Relaxed point defects in YAlO3 (Pnma)

Each is one defect in a periodic cell, named by the atoms that it adds and removes. Nearby atoms may have rearranged, and its site needn't be the most stable one. Unless it was free, the lattice is the bulk crystal's, which may come from another functional.

One interstitial Cu atom (Al16CuO48Y16, charge +1), loosely relaxed in r2SCAN:
81
Lattice="0 0 10.3602 -5.3259 -7.3777 5.1801 5.3259 -7.3777 5.1801" pbc="T T T"
Al -0.004 -0.018 2.589
O 0.098 -1.855 3.041
O 1.657 -3.951 3.595
O -1.094 -3.995 4.127
Y 0.609 -5.402 4.855
Y -0.308 -1.853 5.252
O 2.712 -5.517 5.567
O -3.014 -5.504 5.69
Cu -1.273 -6.093 5.979
O -4.253 -7.784 6.247
O 1.138 -3.392 6.193
O 1.149 -7.701 6.256
O -1.548 -7.891 6.715
O 3.785 -7.71 6.692
O -1.577 -3.381 6.718
O -0.039 -5.549 7.321
Y -2.955 -9.27 7.741
Y 2.415 -9.208 7.746
Al 0.007 -3.713 7.737
Al 0.037 -11.049 7.781
Al 0.048 -7.4 7.8
Y 2.935 -5.544 7.829
Y -2.49 -5.445 8.069
O 0.122 -1.872 8.146
O 0.165 -9.217 8.226
O -3.782 -7.072 8.849
O 1.544 -4.036 8.823
O 1.577 -11.387 8.855
O 1.569 -7.055 8.863
O -1.065 -11.348 9.267
O 4.214 -7.072 9.283
O -1.098 -7.019 9.281
O -1.11 -4.013 9.297
O -2.499 -9.199 9.949
O 2.753 -9.211 9.972
Y 0.167 -12.901 10.331
Y 0.291 -5.524 10.329
Al 2.659 -3.694 10.336
Al 2.618 -11.054 10.39
Al -2.561 -11.013 10.35
Y -0.229 -9.179 10.421
Al -2.665 -7.381 10.368
Al 2.666 -7.367 10.362
Y -0.295 -1.886 10.363
O -2.794 -5.521 10.745
O 2.565 -5.527 10.772
O -4.22 -7.711 11.418
O 1.098 -7.655 11.444
O 1.081 -3.378 11.408
O 1.091 -10.674 11.474
O -1.529 -10.724 11.87
O -1.562 -7.656 11.892
O 3.772 -7.677 11.876
O -1.571 -3.368 11.879
O -0.111 -12.909 12.554
O -0.095 -5.508 12.587
Y -2.94 -9.237 12.833
Y 2.374 -9.195 12.884
Al -5.31 -7.395 12.936
Y 3.026 -5.528 12.948
Al -0.035 -3.65 12.917
Al -0.017 -11.036 12.962
Al -0.011 -7.367 12.958
Y -2.407 -5.528 13.007
O 0.097 -9.178 13.401
O -3.779 -7.086 13.997
O 1.612 -7.039 14.001
O 1.502 -11.326 14.082
O 4.248 -7.098 14.447
O -1.121 -11.39 14.456
O -1.124 -7.013 14.501
O -2.574 -9.265 15.05
O 2.783 -9.225 15.103
Y 0.232 -12.919 15.485
Al -2.843 -7.534 15.48
Al 2.704 -7.408 15.542
Al 2.632 -11.03 15.584
Y -0.269 -9.23 15.615
O 1.117 -10.722 16.645
O -1.55 -10.763 17.044
O -0.075 -12.911 17.703

One interstitial Cu atom (Al16CuO48Y16, charge +3), loosely relaxed in r2SCAN:
81
Lattice="0 0 10.3602 -5.3259 -7.3777 5.1801 5.3259 -7.3777 5.1801" pbc="T T T"
O 0.078 -1.846 2.976
O 1.521 -4.055 3.678
O -1.081 -4.02 4.108
Y 0.239 -5.601 5.145
Al -2.577 -3.831 5.122
Al 2.574 -3.743 5.188
Y -0.225 -1.847 5.213
Al 2.651 -7.337 5.261
O -2.695 -5.601 5.558
O 2.518 -5.533 5.624
O -4.209 -7.668 6.268
O 1.081 -7.675 6.274
O 1.082 -3.371 6.275
O -1.546 -7.723 6.685
O 3.775 -7.626 6.746
O -1.559 -3.374 6.665
O -0.151 -5.534 7.385
Y -2.978 -9.223 7.645
Y 2.373 -9.223 7.658
Al 0 -11.083 7.781
Al 0.001 -7.363 7.782
Y -2.432 -5.529 7.816
Y 2.954 -5.49 7.812
Al 0.02 -3.724 7.754
O 0.118 -9.223 8.177
O 0.038 -1.845 8.231
O 1.579 -11.436 8.829
O 1.582 -7.011 8.827
O 1.551 -3.991 8.841
O -3.803 -7.014 8.857
O -1.149 -11.353 9.291
O -1.147 -7.093 9.292
O 4.247 -7.05 9.289
O -1.154 -3.923 9.274
O -2.765 -9.223 9.897
O 2.64 -9.223 10.007
Y 0.265 -12.967 10.234
Y -0.674 -9.223 10.222
Y 0.265 -5.481 10.233
Al 2.75 -7.238 10.302
Al -2.752 -7.327 10.367
Al -2.675 -3.731 10.442
Y -0.219 -1.845 10.574
O 2.635 -5.468 10.735
O -2.809 -5.536 10.804
O 1.158 -10.964 11.358
Cu 1.449 -9.222 11.419
O 1.159 -7.481 11.358
O 1.118 -3.401 11.449
O -4.245 -7.697 11.454
O 3.766 -7.696 11.846
O -1.571 -10.71 11.851
O -1.572 -7.736 11.852
O -1.55 -3.442 11.924
O -0.09 -12.882 12.504
O -0.09 -5.563 12.502
Al 0.049 -11.097 12.928
Y -2.983 -9.223 12.909
Al 0.048 -7.348 12.928
Al 0.004 -14.717 12.966
O 0.434 -9.222 12.96
Y -2.372 -5.576 12.992
Y 2.892 -5.54 12.996
Al 0.004 -3.73 12.967
Y 3.042 -9.225 13.351
O 1.581 -11.327 14.046
O -3.773 -7.076 14.019
O 1.58 -7.117 14.046
O -1.053 -11.248 14.424
O -1.052 -7.195 14.425
O 4.172 -7.144 14.454
O -2.581 -9.222 15.129
O 2.773 -9.222 15.434
Y 0.239 -12.841 15.504
Al -2.652 -11.034 15.527
Al -2.652 -7.411 15.527
Y -0.286 -9.224 15.663
O 1.083 -10.77 16.635
O -1.545 -10.723 17.044
O -0.152 -12.912 17.743
Al 0.019 -14.722 18.114

One interstitial Cu atom (Al16CuO48Y16, charge -1), loosely relaxed in r2SCAN:
81
Lattice="0 0 10.3602 -5.3259 -7.3777 5.1801 5.3259 -7.3777 5.1801" pbc="T T T"
O 0.125 -1.846 2.989
O 1.553 -4.051 3.645
O -1.088 -4.034 4.098
Y 0.25 -5.54 5.124
Al -2.66 -7.358 5.183
Al -2.651 -3.674 5.16
Al 2.634 -3.717 5.153
Y -0.249 -1.845 5.222
Al 2.614 -7.345 5.262
O -2.771 -5.519 5.602
O 2.55 -5.541 5.597
O 1.126 -3.403 6.201
O -4.219 -7.649 6.251
O 1.033 -7.628 6.255
O -1.451 -3.427 6.637
O -1.573 -7.684 6.692
O 3.763 -7.618 6.748
O -0.118 -5.53 7.372
Y -2.961 -9.223 7.644
Y 2.36 -9.223 7.64
Al 0.104 -3.724 7.712
Al -0.01 -7.355 7.767
Y -2.401 -5.479 7.818
Y 2.979 -5.529 7.832
O 0.234 -1.845 8.106
O 0.096 -9.223 8.156
O 1.585 -11.393 8.789
O 1.586 -7.052 8.787
O -3.772 -7.017 8.823
O 1.567 -4.029 8.843
O -1.143 -11.408 9.247
O -1.142 -7.039 9.248
O 4.239 -7.035 9.28
O -1.147 -3.892 9.257
O 2.843 -9.223 9.828
O -2.627 -9.223 9.867
Y 0.266 -12.924 10.286
Y -0.438 -9.222 10.298
Al -2.691 -7.352 10.332
Al 2.675 -7.394 10.339
Y 0.266 -5.519 10.287
Al 2.667 -3.71 10.363
Y -0.265 -1.846 10.512
O 2.556 -5.55 10.782
O -2.776 -5.528 10.776
O 0.903 -10.918 11.208
O 0.899 -7.526 11.205
O -4.201 -7.664 11.379
O 1.109 -3.418 11.433
O -1.606 -10.773 11.837
O -1.608 -7.673 11.839
O 3.875 -7.641 11.818
Cu 1.566 -9.22 11.858
O -1.562 -3.451 11.926
O -0.093 -12.89 12.528
O -0.093 -5.557 12.529
Al 0.024 -11.034 12.932
Y -2.81 -9.224 12.928
Al 0.025 -7.413 12.933
Al -5.221 -7.343 12.892
Al 0.008 -14.728 12.959
Y 2.924 -5.589 12.997
Y -2.348 -5.539 13.012
Al 0.008 -3.719 12.959
O -0.214 -9.223 13.387
Y 3.262 -9.223 13.448
O -3.758 -7.038 14.022
O 1.541 -11.359 14.054
O 1.543 -7.085 14.053
O 4.182 -7.177 14.44
O -1.126 -11.409 14.457
O -1.125 -7.037 14.458
O -2.573 -9.223 15.164
Y 0.248 -12.906 15.484
O 2.638 -9.223 15.528
Al 2.614 -11.101 15.621
Y -0.268 -9.223 15.593
O 1.035 -10.819 16.617
O -1.571 -10.763 17.05
O -0.118 -12.915 17.733
Al -0.01 -11.091 18.128

One interstitial Cu atom (Al16CuO48Y16, charge -3), loosely relaxed in r2SCAN:
81
Lattice="0 0 10.3602 -5.3259 -7.3777 5.1801 5.3259 -7.3777 5.1801" pbc="T T T"
O 0.096 -1.845 2.952
O 1.558 -4.043 3.64
O -1.06 -4.033 4.088
Y 0.274 -5.552 5.102
Al -2.645 -3.675 5.099
Al -2.674 -7.328 5.207
Al 2.637 -3.701 5.153
Y -0.232 -1.846 5.22
Al 2.64 -7.345 5.255
O -2.742 -5.518 5.592
O 2.59 -5.527 5.586
O 1.038 -7.614 6.227
O 1.107 -3.449 6.193
O -4.236 -7.545 6.266
O -1.482 -3.404 6.621
O -1.585 -7.678 6.729
O 3.784 -7.558 6.734
O -0.135 -5.527 7.355
Y -3 -9.222 7.628
Y 2.414 -9.224 7.609
Al 0.085 -3.73 7.701
Al 0.028 -7.34 7.774
Y -2.414 -5.476 7.808
Y 3.022 -5.48 7.82
O 0.182 -9.224 8.098
O 0.241 -1.845 8.057
O 1.657 -11.416 8.671
O 1.654 -7.031 8.675
O -3.767 -7.026 8.818
O 1.558 -4.012 8.839
O -1.131 -11.397 9.241
O -1.129 -7.051 9.241
O -1.14 -3.904 9.23
O 4.267 -7.035 9.27
O 2.876 -9.223 9.809
O -2.693 -9.223 9.889
Y 0.269 -12.905 10.329
Y -0.445 -9.222 10.292
Al -2.689 -7.367 10.333
Al 2.68 -7.395 10.282
Y 0.267 -5.541 10.326
Al -2.686 -3.722 10.434
Al 2.651 -3.74 10.388
Y -0.152 -1.845 10.431
O 2.582 -5.551 10.771
O -2.733 -5.541 10.764
O 0.996 -10.954 11.002
O 0.995 -7.492 11.009
O -4.219 -7.619 11.371
O 1.091 -3.524 11.448
O -1.608 -10.75 11.841
O -1.609 -7.696 11.841
O 3.845 -7.664 11.802
O -1.54 -3.51 11.911
Cu 1.357 -9.225 11.995
O -0.064 -12.812 12.564
O -0.062 -5.633 12.564
Al 0.007 -14.69 12.949
Al -5.24 -7.338 12.881
Al 0.008 -3.756 12.949
Al 0.032 -10.865 12.987
Y -2.785 -9.224 13.014
Al 0.035 -7.579 12.985
Y -2.302 -5.589 12.998
Y 2.912 -5.592 12.987
Y 3.258 -9.222 13.413
O -0.614 -9.221 13.725
O -3.766 -7.055 14.017
O 1.548 -11.385 14.094
O 1.549 -7.061 14.094
O 4.188 -7.163 14.413
O -1.165 -11.451 14.506
O -1.163 -6.993 14.507
O -2.751 -9.222 15.315
Y 0.274 -12.892 15.461
O 2.702 -9.223 15.536
Y -0.355 -9.223 15.787
O 1.038 -10.832 16.587
O -1.586 -10.768 17.089
O -0.135 -12.918 17.714
Al 0.028 -11.106 18.134

One interstitial Cu atom (Al16CuO48Y16, charge -2, atomic moments summing to 0.9 μB), loosely relaxed in r2SCAN:
81
Lattice="0 0 10.3602 -5.3259 -7.3777 5.1801 5.3259 -7.3777 5.1801" pbc="T T T"
O 0.119 -1.845 2.974
O 1.561 -4.039 3.643
O -1.074 -4.022 4.096
Y 0.267 -5.545 5.104
Al -2.664 -7.346 5.194
Al 2.642 -3.707 5.155
Y -0.259 -1.846 5.222
Al 2.624 -7.343 5.258
O -2.755 -5.528 5.595
O 2.579 -5.533 5.598
O 1.038 -7.622 6.238
O 1.118 -3.415 6.198
O -4.23 -7.618 6.26
O -1.489 -3.396 6.633
O -1.581 -7.679 6.715
O 3.783 -7.606 6.734
O -0.132 -5.517 7.355
Y -2.967 -9.223 7.649
Y 2.374 -9.224 7.634
Al 0.097 -3.718 7.707
Al 0.01 -7.338 7.766
Y -2.408 -5.482 7.81
Y 3.014 -5.496 7.827
O 0.132 -9.223 8.116
O 0.246 -1.845 8.102
O 1.626 -11.409 8.713
O 1.627 -7.038 8.711
O -3.765 -7.028 8.822
O 1.562 -4.022 8.84
O -1.132 -11.411 9.24
O -1.131 -7.035 9.24
O -1.145 -3.891 9.245
O 4.253 -7.047 9.278
O 2.825 -9.223 9.837
O -2.64 -9.223 9.869
Y 0.264 -12.93 10.308
Al 2.662 -11.063 10.302
Y -0.429 -9.222 10.285
Al -2.684 -7.361 10.335
Al 2.662 -7.384 10.302
Y 0.263 -5.515 10.307
Al 2.661 -3.723 10.374
Y -0.222 -1.845 10.478
O -2.746 -5.535 10.776
O 2.57 -5.541 10.774
O 0.954 -10.981 11.082
O 0.951 -7.465 11.079
O -4.209 -7.653 11.376
O 1.097 -3.45 11.441
O -1.593 -10.76 11.831
O -1.595 -7.687 11.833
O 3.836 -7.672 11.814
O -1.541 -3.462 11.912
Cu 1.424 -9.223 11.958
O -0.071 -12.859 12.551
O -0.07 -5.587 12.551
Al 0.059 -10.934 12.942
Al 0.059 -7.512 12.943
Al -5.229 -7.35 12.888
Al 0.011 -14.711 12.957
Y -2.767 -9.224 12.98
Y -2.311 -5.571 13.005
Y 2.918 -5.586 12.989
Al 0.011 -3.735 12.958
Y 3.251 -9.222 13.429
O -0.493 -9.223 13.61
O -3.763 -7.046 14.018
O 1.543 -11.39 14.082
O 1.544 -7.055 14.083
O 4.183 -7.176 14.427
O -1.15 -11.442 14.484
O -1.149 -7.004 14.485
O -2.664 -9.223 15.248
Y 0.266 -12.899 15.463
O 2.674 -9.223 15.516
Al 2.624 -11.101 15.617
Y -0.328 -9.224 15.711
O 1.04 -10.825 16.6
O -1.581 -10.768 17.073
O -0.132 -12.929 17.715
Al 0.011 -11.109 18.126

One interstitial Cu atom (Al16CuO48Y16, atomic moments summing to 0.9 μB), loosely relaxed in r2SCAN:
81
Lattice="0 0 10.3602 -5.3259 -7.3777 5.1801 5.3259 -7.3777 5.1801" pbc="T T T"
O 0.123 -1.845 2.97
O 1.547 -4.047 3.655
O -1.082 -4.034 4.104
Y 0.252 -5.554 5.127
Al -2.638 -3.706 5.132
Al 2.623 -3.719 5.163
Y -0.251 -1.846 5.207
Al 2.625 -7.344 5.259
O -2.76 -5.538 5.587
O 2.544 -5.54 5.601
O 1.109 -3.389 6.229
O -4.218 -7.67 6.251
O 1.043 -7.642 6.251
O -1.572 -7.689 6.687
O 3.773 -7.629 6.745
O -1.504 -3.401 6.652
O -0.135 -5.526 7.37
Y 2.355 -9.223 7.646
Y -2.941 -9.223 7.659
Al 0.077 -3.725 7.733
Al -0.015 -7.358 7.762
Y -2.413 -5.493 7.811
Y 2.974 -5.522 7.827
O 0.092 -9.223 8.16
O 0.187 -1.845 8.163
O 1.58 -11.399 8.789
O -3.778 -7.021 8.834
O 1.581 -7.047 8.787
O 1.563 -4.023 8.839
O -1.139 -11.39 9.261
O -1.138 -7.055 9.263
O 4.245 -7.035 9.286
O -1.141 -3.892 9.271
O 2.827 -9.223 9.846
O -2.645 -9.223 9.885
Y 0.271 -12.92 10.283
Y -0.471 -9.222 10.292
Al 2.688 -7.363 10.313
Al -2.704 -7.35 10.344
Y 0.271 -5.525 10.283
Al 2.67 -3.697 10.354
Y -0.25 -1.845 10.542
O -2.782 -5.528 10.781
O 2.566 -5.531 10.767
O 0.956 -10.926 11.255
O 0.954 -7.52 11.253
O -4.218 -7.68 11.408
O 1.109 -3.398 11.433
O -1.603 -10.758 11.843
Cu 1.575 -9.222 11.756
O -1.605 -7.688 11.845
O 3.821 -7.668 11.834
O -1.552 -3.439 11.922
O -0.093 -12.894 12.527
O -0.093 -5.552 12.528
Al 0.017 -11.045 12.934
Y -2.863 -9.224 12.912
Al 0.017 -7.401 12.934
Al -5.249 -7.343 12.913
Al 0.01 -14.722 12.963
Y 2.912 -5.575 12.991
Y -2.351 -5.545 13.007
Al 0.01 -3.724 12.964
O -0.072 -9.223 13.353
Y 3.21 -9.224 13.426
O 1.562 -11.338 14.036
O 1.563 -7.107 14.035
O -3.762 -7.044 14.018
O -1.114 -11.391 14.45
O 4.187 -7.177 14.454
O -1.113 -7.056 14.452
O -2.566 -9.223 15.137
Y 0.252 -12.891 15.487
O 2.684 -9.223 15.503
Al -2.657 -7.37 15.534
Al 2.625 -11.101 15.619
Y -0.268 -9.224 15.573
O 1.045 -10.804 16.613
O -1.57 -10.757 17.045
O -0.135 -12.92 17.731
Al -0.015 -11.088 18.122

One interstitial Cu atom (Al16CuO48Y16, charge +2, atomic moments summing to 1 μB), loosely relaxed in r2SCAN:
81
Lattice="0 0 10.3602 -5.3259 -7.3777 5.1801 5.3259 -7.3777 5.1801" pbc="T T T"
O 0.096 -1.845 2.973
O 1.527 -4.051 3.68
O -1.077 -4.025 4.118
Y 0.242 -5.594 5.137
Al -2.601 -3.806 5.119
Al 2.581 -3.733 5.189
Y -0.25 -1.846 5.201
Al 2.655 -7.328 5.265
O -2.699 -5.596 5.55
O 2.519 -5.526 5.639
O -4.202 -7.675 6.269
O 1.075 -7.68 6.259
O 1.07 -3.365 6.272
O -1.545 -7.724 6.678
O 3.778 -7.633 6.748
O -1.582 -3.378 6.679
O -0.156 -5.534 7.376
Y -2.952 -9.223 7.657
Y 2.366 -9.223 7.661
Al -0.005 -7.371 7.769
Y -2.432 -5.532 7.804
Y 2.97 -5.489 7.829
Al 0.013 -3.727 7.76
O 0.115 -9.223 8.192
O 0.027 -1.845 8.236
O 1.584 -11.429 8.804
O 1.586 -7.017 8.803
O 1.55 -3.989 8.839
O -3.797 -7.017 8.858
O -1.149 -11.357 9.286
O -1.148 -7.088 9.287
O 4.251 -7.044 9.3
O -1.152 -3.929 9.28
O -2.741 -9.223 9.905
O 2.728 -9.223 9.952
Y 0.28 -12.943 10.257
Y -0.631 -9.222 10.255
Al 2.725 -7.262 10.299
Y 0.28 -5.503 10.256
Al -2.746 -7.335 10.369
Al -2.671 -3.74 10.445
Y -0.224 -1.845 10.578
O 2.629 -5.473 10.729
O -2.808 -5.542 10.818
O 1.083 -10.982 11.315
O 1.082 -7.463 11.314
Cu 1.505 -9.222 11.441
O -4.258 -7.703 11.451
O 1.126 -3.393 11.451
O -1.586 -10.71 11.858
O -1.588 -7.737 11.86
O 3.743 -7.691 11.86
O -1.546 -3.436 11.926
O -0.096 -12.893 12.516
O -0.096 -5.553 12.516
Al 0.057 -11.08 12.919
Y -2.994 -9.223 12.898
Al 0.057 -7.365 12.919
Al 0.006 -14.717 12.972
Y -2.356 -5.578 13.009
Y 2.894 -5.537 12.984
Al 0.006 -3.729 12.972
O 0.397 -9.222 13.107
Y 3.021 -9.225 13.362
O 1.59 -11.354 14.045
O -3.775 -7.079 14.018
O 1.591 -7.09 14.045
O -1.058 -11.281 14.425
O -1.057 -7.163 14.426
O 4.176 -7.138 14.463
O -2.562 -9.223 15.11
O 2.77 -9.223 15.437
Y 0.241 -12.851 15.497
Al -2.644 -11.037 15.525
Al -2.644 -7.408 15.525
Y -0.256 -9.223 15.57
O 1.077 -10.766 16.621
O -1.543 -10.722 17.036
O -0.156 -12.912 17.736
Al 0.013 -14.719 18.12
Al -0.005 -11.075 18.13
